Relaxed crystal structures

Ta3GaB (Cmcm), relaxed in r2SCAN:
{"group": "Cmcm", "cell": {"a": 3.391, "b": 26.986, "c": 3.236}, "sites": [["B", "4c", 0, 0.4805, 0.25], ["Ta", "4c", 0, 0.0468, 0.25], ["Ta", "4c", 0, 0.3879, 0.25], ["Ta", "4c", 0, 0.1668, 0.25], ["Ga", "4c", 0, 0.2751, 0.25]]}

Ta3Ga (P4/nmm), relaxed in r2SCAN:
{"group": "P4/nmm", "origin": 2, "cell": {"a": 3.429, "c": 11.917}, "sites": [["Ga", "2c", 0.25, 0.25, 0.0557], ["Ta", "2c", 0.25, 0.25, 0.8199], ["Ta", "2c", 0.25, 0.25, 0.2988], ["Ta", "2c", 0.25, 0.25, 0.5674]]}

Ta4ReAu2 (I4/mmm), relaxed in r2SCAN:
{"group": "I4/mmm", "cell": {"a": 3.291, "c": 22.205}, "sites": [["Re", "2a", 0, 0, 0], ["Ta", "4e", 0, 0, 0.4298], ["Ta", "4e", 0, 0, 0.145], ["Au", "4e", 0, 0, 0.2867]]}

Ta2WAu (P4/nmm), relaxed in PBEsol:
{"group": "P4/nmm", "origin": 2, "cell": {"a": 3.276, "c": 12.572}, "sites": [["Au", "2c", 0.25, 0.25, 0.0639], ["Ta", "2c", 0.25, 0.25, 0.8126], ["W", "2c", 0.25, 0.25, 0.3076], ["Ta", "2c", 0.25, 0.25, 0.5684]]}

Ta2WAu (Fm-3m), relaxed in r2SCAN:
{"group": "Fm-3m", "cell": {"a": 6.51}, "sites": [["Au", "4a", 0, 0, 0], ["W", "4b", 0.5, 0.5, 0.5], ["Ta", "8c", 0.25, 0.25, 0.25]]}
